Relaxed surfaces of SiIn3S4 (I-43m)

Miller indices refer to the conventional cell with roughly a = 7.3 Å. A slab's termination, or an adsorbate's site, needn't be the most stable one. Unless it was free, the lattice is the bulk crystal's, which may come from another functional.

A (211) slab (12 In, 16 S and 4 Si atoms), relaxed in r2SCAN with the first 11 atoms held:
32
Lattice="6.2712 0 0 0 10.2408 0 0 0 26.2463" pbc="T T F"
Si 2.09 0 11.139
S 4.238 0 11.139
In 2.09 5.12 11.139
In 0 2.56 12.617
In 0 7.681 12.617
S 3.465 3.367 13.083
S 3.465 6.874 13.083
S 1.374 0 13.164
In 4.181 0 14.095
S 0.057 5.12 14.095
Si 4.181 5.12 14.095
S 1.46 5.12 7.548
S 4.919 3.312 7.787
S 4.919 6.929 7.787
Si 5.819 5.12 8.506
In 5.414 0 8.565
In 2.837 3.371 9.084
In 2.837 6.87 9.084
S 1.228 1.601 9.96
S 1.228 8.64 9.96
S 5.865 5.12 10.651
In 1.811 2.702 15.551
In 1.811 7.539 15.551
S 3.516 5.12 16.099
S 5.018 1.732 16.168
S 5.018 8.509 16.168
In 6.106 5.12 16.939
S 1.659 0 17.056
Si 5.803 0 17.186
In 3.326 2.05 18.473
In 3.326 8.19 18.473
S 5.05 0 19.16

A (211) slab (12 In, 16 S and 4 Si atoms), relaxed in r2SCAN with the first 16 atoms held:
32
Lattice="6.2712 0 0 0 10.2408 0 0 0 28.19" pbc="T T F"
In 2.09 2.56 11.604
In 2.09 7.681 11.604
S 5.555 3.367 12.07
S 5.555 6.874 12.07
S 3.465 0 12.151
In 0 0 13.083
Si 0 5.12 13.083
S 2.148 5.12 13.083
In 4.181 2.56 14.561
In 4.181 7.681 14.561
S 1.374 1.754 15.026
S 1.374 8.487 15.026
S 5.555 5.12 15.108
Si 2.09 0 16.039
S 4.238 0 16.039
In 2.09 5.12 16.039
In 1.713 0 8.022
S 3.558 1.72 9.157
S 3.558 8.521 9.157
Si 4.276 0 10.148
S 0.168 0 10.439
In 4.081 5.12 10.352
In 0.427 2.493 17.586
In 0.427 7.748 17.586
S 1.265 0 18.047
S 4.237 3.326 18.106
S 4.237 6.915 18.106
S 0.812 5.12 18.887
Si 4.936 5.12 19.06
In 2.573 2.958 20.401
In 2.573 7.283 20.401
S 4.203 5.12 21.035

A (321) slab (18 In, 24 S and 6 Si atoms), relaxed in r2SCAN with the first 18 atoms held:
48
Lattice="6.2712 0 0 -2.0904 15.6431 0 0 0 25.3955" pbc="T T F"
S 5.555 2.969 10.484
S 1.374 6.291 11.041
In 2.09 2.793 11.399
In 4.181 10.615 11.399
S 1.374 9.735 11.703
In 0 0 12.366
Si 2.09 7.822 12.366
S 4.238 7.822 12.366
S -0.716 13.026 12.419
S 3.465 0.704 12.976
In 0 5.028 13.334
In 2.09 12.85 13.334
S 3.465 4.148 13.639
S 0.057 2.235 14.302
Si 4.181 2.235 14.302
In 0 10.056 14.302
S 1.374 7.439 14.355
S 3.465 10.76 14.911
S 5.122 4.599 7.297
In 1.182 5.345 7.513
S 4.901 1.155 7.605
S 2.241 7.412 7.633
In 4.007 13.977 7.75
S 1.729 2.999 7.939
Si -0.384 2.887 8.354
In 2.22 11.186 8.873
S -0.353 12.028 9.076
In 0.165 8.312 9.456
In 4.012 6.346 9.726
S -0.775 15.363 9.688
In 3.739 0.922 9.819
S 2.197 13.994 10.398
Si 0.061 13.544 10.476
In 4.104 6.767 15.073
In -0.205 15.225 15.127
S 3.026 14.142 15.894
In 1.746 4.178 16.164
S -0.124 12.507 16.244
S 3.54 1.868 16.283
Si 4.06 12.344 16.35
In -0.144 1.162 16.989
In 2.421 9.758 17.012
S -0.007 9.216 17.418
Si 0.786 7.351 17.927
S 2.866 7.491 17.967
In 1.395 13.866 18.247
S -0.22 5.694 18.283
S 3.351 11.68 18.265

A (310) slab (15 In, 20 S and 5 Si atoms), relaxed in r2SCAN with the first 21 atoms held:
40
Lattice="7.2414 0 0 -3.6207 11.4496 0 0 0 28.5031" pbc="T T F"
S 4.861 0.721 11.389
In 0 5.725 11.75
In 3.621 5.725 11.75
S -2.381 10.728 12.111
S 2.381 3.074 12.173
In 0 9.16 12.895
Si 3.621 9.16 12.895
S 6.001 3.796 13.616
S -2.381 7.591 13.679
In 0 1.145 14.04
In 3.621 1.145 14.04
S 1.24 6.148 14.4
S 2.381 9.944 14.463
Si 0 4.58 15.185
In 3.621 4.58 15.185
S -1.24 10.665 15.906
S 1.24 3.011 15.969
In 0 8.015 16.33
In 3.621 8.015 16.33
S 4.861 1.569 16.69
S -1.24 5.364 16.753
In 3.654 2.868 7.228
S 2.325 1.341 9.098
S 4.639 3.763 9.56
In 3.233 10.576 9.729
In -0.363 10.267 9.883
Si 3.556 2.256 10.59
In -0.055 2.496 10.703
S 2.494 8.434 11.25
Si 0.091 11.305 17.466
In 0.142 0.146 17.659
S 2.567 4.993 17.877
S 1.322 9.755 18.123
In 3.698 2.868 18.496
S 2.685 0.728 19.156
In -0.573 5.841 19.293
S 4.743 7.483 19.581
Si 3.357 5.866 19.661
S 4.74 4.262 20.357
S 1.513 6.328 20.684

A (110) slab (9 In, 12 S and 3 Si atoms), relaxed in r2SCAN with the first 12 atoms held:
24
Lattice="6.2712 0 0 -2.0904 5.9125 0 0 0 29.7012" pbc="T T F"
S 1.374 1.944 11.484
In 4.181 1.478 12.29
In 0 4.434 12.29
S 3.465 4.9 13.097
Si 0 0 14.851
S 2.148 0 14.851
S -0.716 2.025 14.851
In 2.09 2.956 14.851
S 3.465 4.9 16.604
In 4.181 1.478 17.411
In 0 4.434 17.411
S 1.374 1.944 18.217
In 4.306 1.205 7.817
S 1.76 2.328 7.985
In 0.672 0.128 9.354
Si 2.218 3.142 9.866
S 4.371 3.024 10.043
S 1.472 5.151 10.009
S 4.371 3.024 19.658
S 1.472 5.151 19.692
Si 2.218 3.142 19.835
In 0.672 0.128 20.347
S 1.76 2.328 21.716
In 4.306 1.205 21.885
